Relaxed crystal structures

LiNi3B2 (P6222), relaxed in PBE:
{"group": "P6_222", "cell": {"a": 4.843, "c": 8.623}, "sites": [["Li", "3a", 0, 0, 0], ["Ni", "6f", 0.5, 0, 0.2104], ["Ni", "3d", 0.5, 0, 0.5], ["B", "6i", 0.3906, 0.7812, 0]]}

Li3Ni8B6 (C222), relaxed in PBE:
{"group": "C222", "cell": {"a": 4.836, "b": 8.345, "c": 8.583}, "sites": [["Li", "2a", 0, 0, 0], ["Li", "4i", 0, 0, 0.3346], ["Ni", "4j", 0, 0.5, 0.2176], ["Ni", "4k", 0.25, 0.25, 0.5379], ["Ni", "4k", 0.25, 0.25, 0.1166], ["Ni", "4k", 0.25, 0.25, 0.8301], ["B", "4g", 0, 0.3938, 0], ["B", "8l", 0.5758, 0.7821, 0.3252]]}

Li4Ni9B6 (C222), relaxed in PBE:
{"group": "C222", "cell": {"a": 4.827, "b": 8.463, "c": 8.754}, "sites": [["Li", "4i", 0, 0, 0.1168], ["Li", "4i", 0, 0, 0.3673], ["Ni", "4j", 0, 0.5, 0.2129], ["Ni", "4k", 0.25, 0.25, 0.5414], ["Ni", "4k", 0.25, 0.25, 0.1192], ["Ni", "4k", 0.25, 0.25, 0.829], ["Ni", "2c", 0.5, 0, 0.5], ["B", "4g", 0, 0.393, 0], ["B", "8l", 0.5848, 0.8038, 0.3318]]}

LiNi3B2 (Cccm), relaxed in PBE:
{"group": "Cccm", "cell": {"a": 4.793, "b": 8.288, "c": 5.935}, "sites": [["Li", "4c", 0, 0, 0], ["Ni", "8k", 0.25, 0.25, 0.2972], ["Ni", "4b", 0, 0.5, 0.25], ["B", "8l", 0.0802, 0.3135, 0]]}
